Relaxed structures: Mn11Si5

In Mn11Si5, one Si atom in 10 (site 1 of 3) was replaced by Al or As. All runs used one cell of 32 atoms, in which the atoms and the lattice relaxed.

Mn11Si5 (Pm-3m), spin-polarized, relaxed in r2SCAN+rVV10:
{"group": "Pm-3m", "cell": {"a": 5.56}, "sites": [["Mn", "3c", 0, 0.5, 0.5], ["Mn", "8g", 0.2474, 0.2474, 0.2474], ["Si", "1a", 0, 0, 0], ["Si", "1b", 0.5, 0.5, 0.5], ["Si", "3d", 0, 0, 0.5]]}

Al substituting for Si (site 1 of 3) in Mn11Si5 (Pm-3m), 1 in 10, spin-polarized, relaxed in r2SCAN (doubtful):
{"group": "Fm-3m", "cell": {"a": 11.292}, "sites": [["Al", "4a", 0, 0, 0], ["Mn", "24d", 0, 0.25, 0.25], ["Mn", "32f", 0.1216, 0.1216, 0.3784], ["Mn", "32f", 0.1265, 0.1265, 0.1265], ["Si", "4b", 0, 0, 0.5], ["Si", "8c", 0.25, 0.25, 0.25], ["Si", "24e", 0, 0, 0.2418]]}

Al substituting for Si (site 1 of 3) in Mn11Si5 (Pm-3m), 1 in 10, spin-polarized, relaxed in PBEsol (doubtful):
{"group": "Fm-3m", "cell": {"a": 11.145}, "sites": [["Al", "4a", 0, 0, 0], ["Mn", "24d", 0, 0.25, 0.25], ["Mn", "32f", 0.1237, 0.1237, 0.3763], ["Mn", "32f", 0.1265, 0.1265, 0.1265], ["Si", "4b", 0, 0, 0.5], ["Si", "8c", 0.25, 0.25, 0.25], ["Si", "24e", 0, 0, 0.2472]]}

Al substituting for Si (site 1 of 3) in Mn11Si5 (Pm-3m), 1 in 10, spin-polarized, relaxed in r2SCAN+rVV10 (doubtful):
{"group": "Fm-3m", "cell": {"a": 11.261}, "sites": [["Al", "4a", 0, 0, 0], ["Mn", "24d", 0, 0.25, 0.25], ["Mn", "32f", 0.1219, 0.1219, 0.3781], ["Mn", "32f", 0.1264, 0.1264, 0.1264], ["Si", "4b", 0, 0, 0.5], ["Si", "8c", 0.25, 0.25, 0.25], ["Si", "24e", 0, 0, 0.2425]]}

As substituting for Si (site 1 of 3) in Mn11Si5 (Pm-3m), 1 in 10, spin-polarized, relaxed in r2SCAN (doubtful):
{"group": "Fm-3m", "cell": {"a": 11.273}, "sites": [["As", "4a", 0, 0, 0], ["Mn", "24d", 0, 0.25, 0.25], ["Mn", "32f", 0.1224, 0.1224, 0.3776], ["Mn", "32f", 0.1227, 0.1227, 0.1227], ["Si", "4b", 0, 0, 0.5], ["Si", "8c", 0.25, 0.25, 0.25], ["Si", "24e", 0, 0, 0.2498]]}

As substituting for Si (site 1 of 3) in Mn11Si5 (Pm-3m), 1 in 10, spin-polarized, relaxed in PBEsol (doubtful):
{"group": "Fm-3m", "cell": {"a": 11.145}, "sites": [["As", "4a", 0, 0, 0], ["Mn", "24d", 0, 0.25, 0.25], ["Mn", "32f", 0.1238, 0.1238, 0.1238], ["Mn", "32f", 0.1244, 0.1244, 0.3756], ["Si", "4b", 0, 0, 0.5], ["Si", "8c", 0.25, 0.25, 0.25], ["Si", "24e", 0, 0, 0.2543]]}

As substituting for Si (site 1 of 3) in Mn11Si5 (Pm-3m), 1 in 10, spin-polarized, relaxed in r2SCAN+rVV10 (doubtful):
{"group": "Fm-3m", "cell": {"a": 11.238}, "sites": [["As", "4a", 0, 0, 0], ["Mn", "24d", 0, 0.25, 0.25], ["Mn", "32f", 0.1226, 0.1226, 0.3774], ["Mn", "32f", 0.1227, 0.1227, 0.1227], ["Si", "4b", 0, 0, 0.5], ["Si", "8c", 0.25, 0.25, 0.25], ["Si", "24e", 0, 0, 0.2503]]}
